Relaxed structures from a DFT study of P at the Σ5 (210)[001] symmetric tilt grain boundary in fcc Rh

They can include metastable forms and reference structures, such as a clean host or a free molecule. Learned potentials proposed many of the starting structures, and made any amorphous part.

A periodic cell (PRh150), relaxed in r2SCAN with the first 25 atoms held:
151
Lattice="9.5015 -4.2492 0 0 8.4984 0 0 0 26.248" pbc="T T T"
Rh 6.651 -1.635 1.146
Rh 0.95 2.614 1.146
Rh 4.751 2.614 1.146
Rh 8.551 2.614 1.146
Rh 2.85 6.863 1.146
Rh 8.551 -3.368 1.787
Rh 2.85 0.881 1.787
Rh 6.651 0.881 1.787
Rh 0.95 5.13 1.787
Rh 4.751 5.13 1.787
Rh 8.551 -3.421 24.378
Rh 2.85 0.828 24.378
Rh 6.651 0.828 24.378
Rh 0.95 5.077 24.378
Rh 4.751 5.077 24.378
Rh 6.651 -1.704 25.025
Rh 0.95 2.545 25.025
Rh 4.751 2.545 25.025
Rh 8.551 2.545 25.025
Rh 2.85 6.794 25.025
Rh 0.95 0.021 26.214
Rh 4.751 0.021 26.214
Rh 8.551 0.021 26.214
Rh 2.85 4.27 26.214
Rh 6.651 4.27 26.214
Rh 4.75 -0.82 2.682
Rh 8.551 -0.821 2.682
Rh 2.852 3.429 2.682
Rh 6.651 3.431 2.679
Rh 0.951 7.681 2.678
Rh 6.65 -2.546 3.565
Rh 0.951 1.704 3.565
Rh 4.751 1.703 3.562
Rh 8.551 1.704 3.557
Rh 2.85 5.953 3.562
Rh 2.85 0.019 4.36
Rh 6.65 0.018 4.358
Rh 0.95 4.267 4.357
Rh 4.75 4.268 4.361
Rh 8.551 4.27 4.356
Rh 4.75 -1.688 5.225
Rh 8.551 -1.69 5.227
Rh 2.851 2.561 5.225
Rh 6.649 2.563 5.219
Rh 0.951 6.814 5.219
Rh 0.951 0.865 6.099
Rh 4.754 0.865 6.093
Rh 8.552 0.869 6.073
Rh 2.848 5.114 6.093
Rh 6.651 5.114 6.099
Rh 2.85 -0.826 6.885
Rh 6.651 -0.827 6.881
Rh 0.95 3.422 6.881
Rh 4.75 3.423 6.885
Rh 8.551 3.43 6.871
Rh 0.946 5.975 7.749
Rh 8.552 -2.53 7.77
Rh 2.853 1.72 7.76
Rh 6.655 1.726 7.75
Rh 4.749 5.969 7.76
Rh 0.95 0.015 8.625
Rh 4.747 0.017 8.614
Rh 8.551 0.034 8.589
Rh 2.854 4.267 8.614
Rh 6.65 4.265 8.625
Rh 6.633 -1.674 9.419
Rh 0.968 2.575 9.419
Rh 4.753 2.579 9.424
Rh 8.55 2.573 9.398
Rh 2.848 6.829 9.424
Rh 8.55 -3.435 10.33
Rh 2.853 0.851 10.306
Rh 6.633 0.872 10.286
Rh 0.968 5.121 10.285
Rh 4.748 5.1 10.306
Rh 8.552 -0.926 11.043
Rh 4.731 -0.854 11.171
Rh 2.869 3.396 11.17
Rh 6.622 3.398 11.214
Rh 0.98 7.649 11.213
Rh 6.627 -2.594 11.887
Rh 0.974 1.655 11.886
Rh 4.726 1.691 11.877
Rh 8.553 1.791 11.851
Rh 2.874 5.94 11.877
P 8.551 -0.159 13.085
Rh 2.867 -0.05 13.086
Rh 6.349 -0.068 13.082
Rh 1.252 4.182 13.083
Rh 4.736 4.199 13.087
Rh 8.553 4.227 13.085
Rh 6.63 -2.616 14.278
Rh 0.973 1.632 14.277
Rh 4.724 1.667 14.291
Rh 8.552 1.778 14.314
Rh 2.876 5.916 14.291
Rh 4.733 -0.877 14.992
Rh 2.869 3.372 14.992
Rh 6.621 3.376 14.951
Rh 0.983 7.626 14.952
Rh 8.552 -0.952 15.118
Rh 8.552 -3.463 15.835
Rh 2.852 0.824 15.858
Rh 6.634 0.844 15.878
Rh 0.967 5.094 15.879
Rh 4.75 5.073 15.857
Rh 6.634 -1.705 16.745
Rh 0.967 2.544 16.745
Rh 4.753 2.549 16.741
Rh 2.849 6.798 16.741
Rh 8.551 2.541 16.769
Rh 0.951 -0.019 17.539
Rh 4.748 -0.016 17.549
Rh 2.855 4.233 17.549
Rh 6.651 4.231 17.539
Rh 8.552 0 17.575
Rh 8.552 -2.567 18.396
Rh 2.852 1.683 18.405
Rh 6.655 1.689 18.416
Rh 0.947 5.938 18.416
Rh 4.749 5.933 18.405
Rh 2.851 -0.868 19.28
Rh 6.651 -0.868 19.284
Rh 0.95 3.381 19.283
Rh 4.75 3.382 19.28
Rh 8.551 3.389 19.295
Rh 0.951 0.82 20.064
Rh 4.754 0.82 20.07
Rh 8.552 0.824 20.089
Rh 2.849 5.07 20.069
Rh 6.651 5.069 20.064
Rh 4.75 -1.734 20.943
Rh 8.552 -1.735 20.941
Rh 2.852 2.515 20.942
Rh 6.65 2.518 20.948
Rh 0.952 6.768 20.948
Rh 2.851 -0.031 21.807
Rh 6.651 -0.033 21.809
Rh 0.95 4.217 21.809
Rh 4.75 4.218 21.807
Rh 8.552 4.22 21.811
Rh 6.651 -2.598 22.598
Rh 0.951 1.651 22.598
Rh 4.752 1.651 22.601
Rh 8.552 1.652 22.605
Rh 2.85 5.9 22.601
Rh 4.751 -0.871 23.486
Rh 8.552 -0.872 23.486
Rh 2.852 3.378 23.486
Rh 6.651 3.381 23.489
Rh 0.951 7.63 23.49

A periodic cell (PRh149), relaxed in r2SCAN with the first 25 atoms held:
150
Lattice="9.5015 -4.2492 0 0 8.4984 0 0 0 26.248" pbc="T T T"
Rh 6.651 -1.635 1.146
Rh 0.95 2.614 1.146
Rh 4.751 2.614 1.146
Rh 8.551 2.614 1.146
Rh 2.85 6.863 1.146
Rh 8.551 -3.368 1.787
Rh 2.85 0.881 1.787
Rh 6.651 0.881 1.787
Rh 0.95 5.13 1.787
Rh 4.751 5.13 1.787
Rh 8.551 -3.421 24.378
Rh 2.85 0.828 24.378
Rh 6.651 0.828 24.378
Rh 0.95 5.077 24.378
Rh 4.751 5.077 24.378
Rh 6.651 -1.704 25.025
Rh 0.95 2.545 25.025
Rh 4.751 2.545 25.025
Rh 8.551 2.545 25.025
Rh 2.85 6.794 25.025
Rh 0.95 0.021 26.214
Rh 4.751 0.021 26.214
Rh 8.551 0.021 26.214
Rh 2.85 4.27 26.214
Rh 6.651 4.27 26.214
Rh 4.75 -0.814 2.697
Rh 8.552 -0.816 2.701
Rh 2.851 3.434 2.701
Rh 6.652 3.435 2.697
Rh 0.95 7.683 2.697
Rh 6.651 -2.533 3.584
Rh 0.95 1.714 3.584
Rh 4.751 1.716 3.584
Rh 8.551 1.713 3.585
Rh 2.85 5.963 3.586
Rh 2.85 0.034 4.385
Rh 6.649 0.032 4.387
Rh 0.95 4.278 4.398
Rh 4.752 4.282 4.387
Rh 8.551 4.282 4.385
Rh 4.749 -1.669 5.255
Rh 8.549 -1.671 5.262
Rh 2.851 2.578 5.262
Rh 6.651 2.579 5.256
Rh 0.95 6.829 5.254
Rh 0.951 0.887 6.141
Rh 4.747 0.889 6.138
Rh 8.551 0.883 6.142
Rh 2.852 5.132 6.142
Rh 6.655 5.138 6.138
Rh 2.848 -0.8 6.923
Rh 6.646 -0.8 6.932
Rh 0.95 3.442 6.943
Rh 4.756 3.45 6.931
Rh 8.554 3.449 6.923
Rh 8.56 -2.498 7.824
Rh 2.843 1.751 7.824
Rh 6.654 1.753 7.805
Rh 0.951 6.002 7.805
Rh 4.749 6.002 7.804
Rh 8.557 0.043 8.691
Rh 0.95 0.059 8.695
Rh 4.74 0.054 8.677
Rh 2.845 4.291 8.691
Rh 6.662 4.303 8.677
Rh 6.654 -1.632 9.473
Rh 0.951 2.6 9.54
Rh 4.748 2.617 9.473
Rh 8.559 2.624 9.469
Rh 2.843 6.873 9.469
Rh 6.65 0.894 10.348
Rh 4.752 5.144 10.348
Rh 8.581 -3.35 10.409
Rh 2.821 0.9 10.409
Rh 0.95 5.138 10.359
Rh 4.755 -0.808 11.252
Rh 8.554 -0.812 11.294
Rh 2.849 3.437 11.293
Rh 6.646 3.442 11.252
Rh 0.95 7.705 11.288
Rh 6.647 -2.52 11.899
Rh 4.756 1.729 11.899
Rh 8.542 1.727 11.895
Rh 2.861 5.976 11.894
Rh 0.951 1.741 12.26
Rh 2.917 -0.041 13.05
Rh 0.951 4.378 13.031
Rh 6.637 -0.006 13.09
Rh 4.767 4.243 13.09
Rh 8.486 4.209 13.05
Rh 6.625 -2.608 14.262
Rh 4.774 1.64 14.262
Rh 8.533 1.643 14.271
Rh 2.868 5.893 14.271
P 0.948 1.569 14.497
Rh 8.604 -0.915 14.793
Rh 2.8 3.335 14.794
Rh 0.95 7.643 14.841
Rh 4.758 -0.874 14.916
Rh 6.644 3.375 14.916
Rh 8.569 -3.429 15.748
Rh 2.829 0.821 15.746
Rh 6.657 0.814 15.813
Rh 0.95 5.074 15.798
Rh 4.744 5.064 15.813
Rh 6.662 -1.719 16.686
Rh 0.949 2.547 16.653
Rh 4.739 2.531 16.686
Rh 8.553 2.544 16.688
Rh 2.848 6.794 16.687
Rh 0.95 -0.026 17.481
Rh 4.756 -0.029 17.501
Rh 8.554 -0.037 17.471
Rh 2.848 4.212 17.471
Rh 6.645 4.22 17.501
Rh 8.553 -2.57 18.354
Rh 2.847 1.679 18.353
Rh 6.655 1.68 18.358
Rh 0.95 5.925 18.352
Rh 4.746 5.93 18.359
Rh 2.849 -0.871 19.238
Rh 6.65 -0.875 19.233
Rh 0.95 3.375 19.244
Rh 4.751 3.374 19.233
Rh 8.552 3.379 19.237
Rh 0.95 0.818 20.021
Rh 4.751 0.815 20.027
Rh 8.55 0.814 20.018
Rh 2.852 5.062 20.019
Rh 6.65 5.064 20.027
Rh 4.751 -1.736 20.912
Rh 8.548 -1.736 20.907
Rh 2.854 2.513 20.906
Rh 6.651 2.513 20.912
Rh 0.95 6.762 20.908
Rh 2.85 -0.033 21.782
Rh 6.65 -0.034 21.781
Rh 0.95 4.214 21.78
Rh 4.751 4.215 21.78
Rh 8.552 4.216 21.782
Rh 6.651 -2.599 22.58
Rh 0.951 1.648 22.579
Rh 8.552 1.65 22.576
Rh 4.751 1.651 22.58
Rh 2.85 5.899 22.576
Rh 4.752 -0.873 23.47
Rh 8.551 -0.875 23.467
Rh 2.851 3.375 23.467
Rh 6.651 3.376 23.469
Rh 0.95 7.625 23.468

A periodic cell (PRh149), relaxed in r2SCAN with the first 25 atoms held:
150
Lattice="9.5015 -4.2492 0 0 8.4984 0 0 0 26.248" pbc="T T T"
Rh 6.651 -1.635 1.146
Rh 0.95 2.614 1.146
Rh 4.751 2.614 1.146
Rh 8.551 2.614 1.146
Rh 2.85 6.863 1.146
Rh 8.551 -3.368 1.787
Rh 2.85 0.881 1.787
Rh 6.651 0.881 1.787
Rh 0.95 5.13 1.787
Rh 4.751 5.13 1.787
Rh 8.551 -3.421 24.378
Rh 2.85 0.828 24.378
Rh 6.651 0.828 24.378
Rh 0.95 5.077 24.378
Rh 4.751 5.077 24.378
Rh 6.651 -1.704 25.025
Rh 0.95 2.545 25.025
Rh 4.751 2.545 25.025
Rh 8.551 2.545 25.025
Rh 2.85 6.794 25.025
Rh 0.95 0.021 26.214
Rh 4.751 0.021 26.214
Rh 8.551 0.021 26.214
Rh 2.85 4.27 26.214
Rh 6.651 4.27 26.214
Rh 4.751 -0.819 2.697
Rh 8.551 -0.822 2.7
Rh 2.851 3.428 2.7
Rh 6.651 3.43 2.697
Rh 0.95 7.678 2.699
Rh 6.651 -2.542 3.582
Rh 0.95 1.705 3.583
Rh 4.751 1.707 3.582
Rh 8.551 1.706 3.586
Rh 2.85 5.955 3.586
Rh 2.85 0.023 4.385
Rh 6.65 0.022 4.386
Rh 0.95 4.27 4.387
Rh 4.751 4.271 4.386
Rh 8.551 4.271 4.385
Rh 4.75 -1.684 5.254
Rh 8.547 -1.684 5.26
Rh 2.853 2.565 5.26
Rh 6.651 2.565 5.254
Rh 0.95 6.814 5.259
Rh 0.95 0.871 6.141
Rh 4.751 0.868 6.135
Rh 8.55 0.867 6.144
Rh 2.852 5.116 6.143
Rh 6.65 5.117 6.135
Rh 2.849 -0.819 6.927
Rh 6.65 -0.824 6.932
Rh 0.95 3.426 6.921
Rh 4.751 3.425 6.931
Rh 8.553 3.43 6.927
Rh 8.554 -2.522 7.812
Rh 2.848 1.727 7.812
Rh 6.656 1.728 7.806
Rh 0.95 5.974 7.812
Rh 4.747 5.977 7.806
Rh 0.95 0.02 8.684
Rh 4.756 0.017 8.663
Rh 8.553 0.01 8.691
Rh 2.849 4.259 8.691
Rh 6.646 4.266 8.663
Rh 6.663 -1.674 9.478
Rh 0.95 2.595 9.508
Rh 4.739 2.576 9.478
Rh 8.553 2.59 9.476
Rh 2.848 6.84 9.476
Rh 8.571 -3.389 10.422
Rh 2.829 0.861 10.422
Rh 6.656 0.857 10.351
Rh 0.95 5.117 10.365
Rh 4.747 5.107 10.35
Rh 4.758 -0.835 11.247
Rh 6.643 3.414 11.247
Rh 0.949 7.678 11.32
Rh 8.598 -0.876 11.361
Rh 2.805 3.375 11.358
P 0.95 1.623 11.666
Rh 6.624 -2.561 11.909
Rh 4.777 1.688 11.908
Rh 8.534 1.684 11.897
Rh 2.867 5.934 11.897
Rh 2.92 -0.054 13.124
Rh 6.636 -0.007 13.084
Rh 4.766 4.243 13.084
Rh 8.483 4.195 13.124
Rh 0.952 4.348 13.135
Rh 0.948 1.705 13.91
Rh 6.647 -2.569 14.272
Rh 4.753 1.68 14.272
Rh 8.54 1.681 14.274
Rh 2.861 5.93 14.274
Rh 8.554 -0.851 14.87
Rh 4.757 -0.849 14.914
Rh 2.849 3.398 14.871
Rh 6.646 3.4 14.914
Rh 0.95 7.667 14.876
Rh 8.581 -3.392 15.758
Rh 2.819 0.857 15.758
Rh 6.65 0.85 15.818
Rh 0.95 5.096 15.805
Rh 4.751 5.1 15.819
Rh 0.949 2.553 16.627
Rh 6.655 -1.678 16.693
Rh 4.747 2.571 16.693
Rh 8.559 2.577 16.695
Rh 2.842 6.827 16.695
Rh 0.95 0.011 17.471
Rh 4.74 0.006 17.489
Rh 8.557 -0.005 17.476
Rh 2.845 4.244 17.475
Rh 6.662 4.256 17.489
Rh 8.56 -2.547 18.344
Rh 2.841 1.702 18.343
Rh 6.653 1.705 18.362
Rh 0.95 5.953 18.361
Rh 4.748 5.954 18.362
Rh 2.848 -0.852 19.242
Rh 6.646 -0.851 19.234
Rh 0.95 3.391 19.223
Rh 4.755 3.398 19.234
Rh 8.553 3.397 19.242
Rh 0.95 0.833 20.022
Rh 4.747 0.835 20.025
Rh 8.551 0.829 20.021
Rh 2.852 5.079 20.021
Rh 6.655 5.084 20.026
Rh 4.75 -1.722 20.912
Rh 8.55 -1.723 20.906
Rh 2.852 2.526 20.906
Rh 6.652 2.527 20.912
Rh 0.95 6.777 20.914
Rh 2.85 -0.022 21.783
Rh 6.649 -0.023 21.781
Rh 0.95 4.222 21.769
Rh 4.752 4.226 21.78
Rh 8.552 4.227 21.783
Rh 6.651 -2.59 22.579
Rh 0.95 1.658 22.578
Rh 4.751 1.659 22.579
Rh 8.552 1.657 22.577
Rh 2.851 5.906 22.577
Rh 4.751 -0.867 23.471
Rh 8.552 -0.869 23.466
Rh 2.851 3.381 23.467
Rh 6.652 3.381 23.47
Rh 0.95 7.63 23.47

A periodic cell (PRh150), relaxed in r2SCAN with the first 25 atoms held:
151
Lattice="9.5015 -4.2492 0 0 8.4984 0 0 0 26.248" pbc="T T T"
Rh 6.651 -1.635 1.146
Rh 0.95 2.614 1.146
Rh 4.751 2.614 1.146
Rh 8.551 2.614 1.146
Rh 2.85 6.863 1.146
Rh 8.551 -3.368 1.787
Rh 2.85 0.881 1.787
Rh 6.651 0.881 1.787
Rh 0.95 5.13 1.787
Rh 4.751 5.13 1.787
Rh 8.551 -3.421 24.378
Rh 2.85 0.828 24.378
Rh 6.651 0.828 24.378
Rh 0.95 5.077 24.378
Rh 4.751 5.077 24.378
Rh 6.651 -1.704 25.025
Rh 0.95 2.545 25.025
Rh 4.751 2.545 25.025
Rh 8.551 2.545 25.025
Rh 2.85 6.794 25.025
Rh 0.95 0.021 26.214
Rh 4.751 0.021 26.214
Rh 8.551 0.021 26.214
Rh 2.85 4.27 26.214
Rh 6.651 4.27 26.214
Rh 4.75 -0.818 2.684
Rh 8.551 -0.818 2.683
Rh 2.851 3.432 2.684
Rh 6.651 3.433 2.684
Rh 0.95 7.682 2.684
Rh 6.649 -2.542 3.569
Rh 0.951 1.707 3.568
Rh 4.751 1.708 3.567
Rh 8.551 1.709 3.565
Rh 2.849 5.957 3.567
Rh 2.851 0.024 4.367
Rh 6.65 0.023 4.362
Rh 0.95 4.273 4.362
Rh 4.748 4.274 4.367
Rh 8.551 4.274 4.367
Rh 4.75 -1.682 5.231
Rh 8.551 -1.681 5.23
Rh 2.851 2.567 5.231
Rh 6.649 2.571 5.23
Rh 0.951 6.82 5.23
Rh 0.95 0.873 6.108
Rh 4.753 0.874 6.105
Rh 8.551 0.881 6.084
Rh 2.849 5.123 6.105
Rh 6.652 5.122 6.108
Rh 2.85 -0.815 6.896
Rh 6.652 -0.814 6.89
Rh 0.949 3.435 6.89
Rh 4.751 3.434 6.896
Rh 8.552 3.432 6.894
Rh 8.552 -2.514 7.772
Rh 2.853 1.733 7.77
Rh 6.655 1.737 7.771
Rh 0.947 5.985 7.77
Rh 4.749 5.982 7.77
Rh 0.951 0.029 8.643
Rh 4.76 0.028 8.629
Rh 8.552 0.037 8.605
Rh 2.842 4.277 8.629
Rh 6.651 4.279 8.643
Rh 6.644 -1.654 9.421
Rh 0.957 2.595 9.421
Rh 4.753 2.591 9.44
Rh 8.551 2.593 9.444
Rh 2.848 6.841 9.441
Rh 8.551 -3.393 10.3
Rh 2.873 0.859 10.297
Rh 6.651 0.878 10.318
Rh 0.951 5.127 10.319
Rh 4.728 5.108 10.297
Rh 4.735 -0.831 11.218
Rh 8.552 -0.8 11.169
Rh 2.867 3.419 11.218
Rh 6.635 3.4 11.22
Rh 0.966 7.649 11.218
Rh 6.58 -2.565 11.865
Rh 1.022 1.683 11.866
Rh 4.745 1.692 11.891
Rh 8.552 1.72 11.898
Rh 2.856 5.942 11.892
P 8.552 -1.955 13.071
Rh 2.847 -0.006 13.085
Rh 6.589 0.03 13.085
Rh 4.757 4.243 13.086
Rh 8.554 4.232 13.095
Rh 1.014 4.28 13.085
Rh 6.59 -2.615 14.309
Rh 1.011 1.633 14.31
Rh 4.744 1.644 14.28
Rh 8.551 1.672 14.271
Rh 2.856 5.893 14.28
Rh 4.737 -0.873 14.945
Rh 2.865 3.376 14.945
Rh 6.636 3.358 14.945
Rh 0.967 7.607 14.945
Rh 8.552 -0.845 14.996
Rh 6.651 0.834 15.847
Rh 0.951 5.084 15.847
Rh 8.551 -3.439 15.867
Rh 2.872 0.815 15.865
Rh 4.73 5.064 15.865
Rh 6.644 -1.702 16.746
Rh 0.956 2.547 16.745
Rh 4.752 2.543 16.723
Rh 8.551 2.543 16.722
Rh 2.849 6.793 16.724
Rh 0.952 -0.021 17.523
Rh 4.759 -0.021 17.535
Rh 2.843 4.228 17.535
Rh 6.65 4.228 17.523
Rh 8.552 -0.013 17.562
Rh 8.551 -2.565 18.395
Rh 2.853 1.682 18.396
Rh 6.654 1.686 18.396
Rh 0.947 5.935 18.396
Rh 4.748 5.932 18.397
Rh 2.85 -0.869 19.269
Rh 6.652 -0.867 19.276
Rh 0.949 3.382 19.276
Rh 4.75 3.38 19.268
Rh 8.552 3.379 19.272
Rh 0.951 0.817 20.055
Rh 4.753 0.818 20.058
Rh 8.552 0.826 20.08
Rh 2.849 5.067 20.058
Rh 6.652 5.066 20.055
Rh 4.751 -1.735 20.937
Rh 8.552 -1.735 20.938
Rh 2.852 2.514 20.936
Rh 6.65 2.517 20.937
Rh 0.952 6.766 20.938
Rh 2.852 -0.033 21.8
Rh 6.65 -0.033 21.806
Rh 0.951 4.216 21.806
Rh 4.749 4.217 21.8
Rh 8.551 4.218 21.8
Rh 6.65 -2.6 22.595
Rh 0.952 1.65 22.595
Rh 4.752 1.651 22.596
Rh 8.552 1.652 22.598
Rh 2.85 5.9 22.596
Rh 4.751 -0.871 23.484
Rh 8.552 -0.872 23.485
Rh 2.852 3.377 23.483
Rh 6.652 3.379 23.484
Rh 0.951 7.628 23.485

A periodic cell (PRh150), relaxed in r2SCAN with the first 25 atoms held:
151
Lattice="9.5015 -4.2492 0 0 8.4984 0 0 0 26.248" pbc="T T T"
Rh 6.651 -1.635 1.146
Rh 0.95 2.614 1.146
Rh 4.751 2.614 1.146
Rh 8.551 2.614 1.146
Rh 2.85 6.863 1.146
Rh 8.551 -3.368 1.787
Rh 2.85 0.881 1.787
Rh 6.651 0.881 1.787
Rh 0.95 5.13 1.787
Rh 4.751 5.13 1.787
Rh 8.551 -3.421 24.378
Rh 2.85 0.828 24.378
Rh 6.651 0.828 24.378
Rh 0.95 5.077 24.378
Rh 4.751 5.077 24.378
Rh 6.651 -1.704 25.025
Rh 0.95 2.545 25.025
Rh 4.751 2.545 25.025
Rh 8.551 2.545 25.025
Rh 2.85 6.794 25.025
Rh 0.95 0.021 26.214
Rh 4.751 0.021 26.214
Rh 8.551 0.021 26.214
Rh 2.85 4.27 26.214
Rh 6.651 4.27 26.214
Rh 4.75 -0.807 2.685
Rh 8.551 -0.808 2.685
Rh 2.852 3.442 2.685
Rh 6.65 3.444 2.683
Rh 0.951 7.694 2.683
Rh 6.649 -2.525 3.572
Rh 0.951 1.725 3.572
Rh 4.751 1.725 3.568
Rh 8.551 1.727 3.562
Rh 2.85 5.975 3.569
Rh 2.852 0.047 4.367
Rh 6.65 0.046 4.363
Rh 0.951 4.295 4.363
Rh 4.749 4.296 4.368
Rh 8.551 4.296 4.367
Rh 4.749 -1.652 5.236
Rh 8.551 -1.652 5.235
Rh 2.852 2.597 5.236
Rh 6.649 2.601 5.228
Rh 0.951 6.851 5.229
Rh 0.951 0.908 6.114
Rh 4.754 0.911 6.108
Rh 8.552 0.917 6.084
Rh 2.848 5.16 6.108
Rh 6.651 5.157 6.114
Rh 2.849 -0.773 6.898
Rh 6.653 -0.771 6.888
Rh 0.949 3.478 6.887
Rh 4.752 3.476 6.898
Rh 8.552 3.473 6.893
Rh 8.552 -2.475 7.778
Rh 2.852 1.78 7.778
Rh 6.657 1.785 7.771
Rh 0.945 6.034 7.771
Rh 4.751 6.03 7.779
Rh 4.755 0.085 8.63
Rh 8.552 0.094 8.607
Rh 2.846 4.335 8.631
Rh 0.945 0.083 8.653
Rh 6.656 4.332 8.654
Rh 6.651 -1.597 9.42
Rh 0.951 2.652 9.42
Rh 4.755 2.655 9.439
Rh 8.552 2.657 9.446
Rh 2.847 6.904 9.439
Rh 8.551 -3.322 10.346
Rh 2.848 0.925 10.319
Rh 6.648 0.943 10.315
Rh 0.953 5.192 10.315
Rh 4.753 5.175 10.32
Rh 8.552 -0.724 11.104
Rh 4.736 -0.772 11.201
Rh 2.866 3.478 11.2
Rh 6.652 3.486 11.245
Rh 0.949 7.735 11.245
Rh 6.62 -2.43 11.898
Rh 0.984 1.817 11.898
Rh 4.732 1.776 11.884
Rh 8.552 1.792 11.905
Rh 2.87 6.026 11.885
Rh 6.521 0.094 12.972
Rh 1.082 4.343 12.972
Rh 2.877 -0.045 13.07
Rh 4.724 4.2 13.073
Rh 8.553 4.232 13.115
Rh 8.551 -1.564 13.504
Rh 6.495 -2.821 14.285
Rh 1.105 1.428 14.285
Rh 8.551 1.483 14.283
Rh 4.721 1.567 14.284
Rh 2.879 5.815 14.284
Rh 4.758 -0.955 14.9
Rh 6.63 3.247 14.934
Rh 2.842 3.294 14.902
Rh 0.972 7.497 14.934
P 8.55 -0.59 15.456
Rh 8.551 -3.515 15.782
Rh 6.62 0.755 15.845
Rh 0.979 5.006 15.846
Rh 2.889 0.745 15.892
Rh 4.712 4.994 15.893
Rh 6.672 -1.784 16.678
Rh 0.927 2.466 16.677
Rh 4.732 2.484 16.733
Rh 8.551 2.491 16.705
Rh 2.869 6.733 16.733
Rh 0.947 -0.086 17.513
Rh 4.777 -0.094 17.539
Rh 2.824 4.155 17.539
Rh 6.654 4.162 17.513
Rh 8.551 -0.06 17.627
Rh 8.551 -2.639 18.383
Rh 2.855 1.622 18.404
Rh 6.643 1.641 18.41
Rh 0.957 5.891 18.41
Rh 4.745 5.871 18.404
Rh 2.85 -0.914 19.27
Rh 6.655 -0.918 19.273
Rh 0.946 3.331 19.273
Rh 4.751 3.335 19.27
Rh 8.552 3.331 19.264
Rh 0.949 0.778 20.051
Rh 4.752 0.776 20.059
Rh 8.552 0.8 20.115
Rh 2.848 5.025 20.058
Rh 6.652 5.027 20.051
Rh 4.75 -1.767 20.935
Rh 8.552 -1.767 20.932
Rh 2.851 2.482 20.935
Rh 6.652 2.489 20.941
Rh 0.95 6.738 20.942
Rh 2.852 -0.055 21.8
Rh 6.647 -0.056 21.804
Rh 0.953 4.193 21.803
Rh 4.748 4.194 21.8
Rh 8.551 4.197 21.8
Rh 6.649 -2.617 22.593
Rh 0.953 1.633 22.593
Rh 4.753 1.632 22.597
Rh 8.552 1.639 22.614
Rh 2.848 5.882 22.597
Rh 4.749 -0.883 23.484
Rh 8.552 -0.887 23.48
Rh 2.852 3.366 23.484
Rh 6.65 3.37 23.483
Rh 0.951 7.619 23.484
